Relaxed surfaces of HoNb4Se8 (P63/mmc)

Miller indices refer to the conventional cell with roughly a = 7.0 Å, c = 14.1 Å. A slab's termination, or an adsorbate's site, needn't be the most stable one. Unless it was free, the lattice is the bulk crystal's, which may come from another functional.

A (0001) slab (4 Ho, 16 Nb and 32 Se atoms, net moment 1 μB), relaxed in r2SCAN:
52
Lattice="7.0112 0 0 0 12.1438 0 0 0 29.4726" pbc="T T F"
Ho 0 0.035 8.029
Se 3.506 2.029 9.453
Se 0 2.144 9.548
Se 0 8.075 9.514
Se 1.817 11.068 9.533
Se 5.194 11.068 9.533
Se 1.758 5.072 9.574
Se 5.253 5.072 9.574
Se 3.506 8.051 9.568
Nb 0 0.004 11.185
Nb 3.506 0.095 11.19
Nb 1.875 3.022 11.193
Nb 5.136 3.022 11.193
Nb 0 6.129 11.209
Nb 3.506 6.059 11.221
Nb 1.718 9.037 11.209
Nb 5.294 9.037 11.209
Se 0 2.079 12.805
Se 1.788 11.112 12.821
Se 5.223 11.112 12.821
Se 3.506 2.01 12.92
Se 1.723 5.033 12.868
Se 5.288 5.033 12.868
Se 0 8.092 12.904
Se 3.506 8.117 12.882
Ho 0 0.022 14.696
Ho 3.506 6.05 14.777
Se 1.782 1.039 16.605
Se 5.229 1.039 16.605
Se 0 4.062 16.553
Se 0 10.099 16.59
Se 3.506 10.123 16.568
Se 3.506 3.993 16.668
Se 1.717 7.104 16.652
Se 5.294 7.104 16.652
Nb 0 0.012 18.252
Nb 1.63 3.05 18.28
Nb 5.381 3.05 18.28
Nb 0 5.977 18.283
Nb 3.506 6.068 18.288
Nb 1.788 9.179 18.264
Nb 5.223 9.179 18.264
Nb 3.506 12.087 18.263
Se 1.747 1 19.898
Se 5.264 1 19.898
Se 3.506 3.928 19.925
Se 1.689 7.147 19.939
Se 5.323 7.147 19.939
Se 0 10.164 19.904
Se 0 4.043 20.02
Se 3.506 10.141 19.958
Ho 3.506 6.036 21.444

A (0001) slab with H added as an adsorbate (1 H, 4 Ho, 16 Nb and 32 Se atoms, net moment 1.3 μB), relaxed in r2SCAN with the first 27 atoms held:
53
Lattice="7.0112 0 0 0 12.1438 0 0 0 29.4726" pbc="T T F"
Ho 0 0.035 6.779
Se 3.506 2.029 8.203
Se 0 2.144 8.298
Se 1.758 5.072 8.324
Se 5.253 5.072 8.324
Se 0 8.075 8.264
Se 3.506 8.051 8.318
Se 1.817 11.068 8.283
Se 5.194 11.068 8.283
Nb 0 0.004 9.935
Nb 3.506 0.095 9.94
Nb 1.875 3.022 9.943
Nb 5.136 3.022 9.943
Nb 0 6.129 9.959
Nb 3.506 6.059 9.971
Nb 1.718 9.037 9.959
Nb 5.294 9.037 9.959
Se 0 2.079 11.555
Se 1.723 5.033 11.618
Se 5.288 5.033 11.618
Se 3.506 8.117 11.632
Se 1.788 11.112 11.571
Se 5.223 11.112 11.571
Se 3.506 2.01 11.67
Se 0 8.092 11.654
Ho 0 0.022 13.446
Ho 3.506 6.05 13.527
Se 0 4.054 15.3
Se 3.506 10.123 15.302
Se 1.782 1.038 15.359
Se 5.23 1.038 15.359
Se 3.506 3.993 15.411
Se 1.714 7.102 15.397
Se 5.297 7.102 15.397
Se 0 10.102 15.353
Nb 0 0.016 17.008
Nb 1.634 3.062 17.03
Nb 5.377 3.062 17.03
Nb 0 5.96 17.032
Nb 3.506 6.07 17.021
Nb 1.816 9.181 17.013
Nb 5.196 9.181 17.013
Nb 3.506 12.067 17.013
Se 1.756 1.008 18.641
Se 5.256 1.008 18.641
Se 0 10.144 18.639
Se 3.505 3.983 18.67
Se 1.72 7.114 18.674
Se 5.291 7.115 18.673
Se 3.506 10.139 18.718
Se 0 4.036 18.764
Ho 3.503 6.048 20.446
H 3.459 6.046 22.423
